Relaxed point defects in MnPt6Cu (Fm-3m)

Each is one defect in a periodic cell, named by the atoms that it adds and removes. Nearby atoms may have rearranged, and its site needn't be the most stable one. Unless it was free, the lattice is the bulk crystal's, which may come from another functional.

One Cu vacancy (Cu7Mn8Pt48, net moment 0.2 μB), relaxed in r2SCAN:
63
Lattice="7.7779 0 7.7779 7.7779 -7.7779 0 -15.5558 15.5558 -15.5558" pbc="T T T"
Pt -5.834 5.834 -11.667
Cu -7.778 7.778 -11.667
Pt -9.722 9.722 -11.667
Cu -11.667 11.667 -11.667
Pt -3.889 5.834 -9.722
Pt -5.83 7.783 -9.726
Pt -7.773 9.726 -9.726
Pt -9.722 11.667 -9.722
Pt -1.948 1.948 -7.773
Mn -3.889 3.889 -7.77
Pt -5.83 5.83 -7.773
Pt -1.948 5.83 -7.773
Mn -7.778 7.778 -7.778
Cu -3.889 7.778 -7.778
Pt -5.83 9.726 -7.783
Cu -7.778 11.667 -7.778
Pt -0.005 1.948 -5.83
Pt -1.967 3.889 -5.811
Pt -3.889 5.811 -5.811
Pt -0.005 5.83 -5.83
Pt -5.83 7.773 -5.83
Pt -1.948 7.773 -5.83
Pt -3.889 9.722 -5.834
Pt -5.834 11.667 -5.834
Pt 1.967 -1.967 -3.889
Cu 0 0 -3.889
Pt 1.944 1.944 -3.889
Pt -1.967 1.967 -3.889
Mn -0.007 3.889 -3.889
Pt -1.967 5.811 -3.889
Mn -3.889 7.77 -3.889
Pt 3.889 -1.967 -1.967
Pt -1.967 3.889 -1.967
Pt 1.948 -0.005 -1.948
Pt -0.005 1.948 -1.948
Pt 3.889 1.944 -1.944
Pt 1.944 3.889 -1.944
Pt -0.005 5.83 -1.948
Pt -1.948 7.773 -1.948
Pt 5.83 -5.83 -0.005
Mn 3.889 -3.889 -0.008
Pt 1.948 -1.948 -0.005
Pt 5.83 -1.948 -0.005
Mn 0 0 0
Cu 3.889 0 0
Pt 1.948 1.948 0.005
Cu 0 3.889 0
Pt 7.783 -5.83 1.948
Pt 5.834 -3.889 1.944
Pt 3.889 -1.944 1.944
Pt 7.783 -1.948 1.948
Pt 1.948 0.005 1.948
Pt 5.83 0.005 1.948
Pt 3.889 1.967 1.967
Pt 1.967 3.889 1.967
Pt 9.745 -5.811 3.889
Mn 7.785 -3.889 3.889
Pt 5.834 -1.944 3.889
Mn 3.889 0.007 3.889
Pt 11.667 -5.811 5.811
Pt 9.745 -3.889 5.811
Pt 7.783 -1.948 5.83
Pt 5.83 0.005 5.83
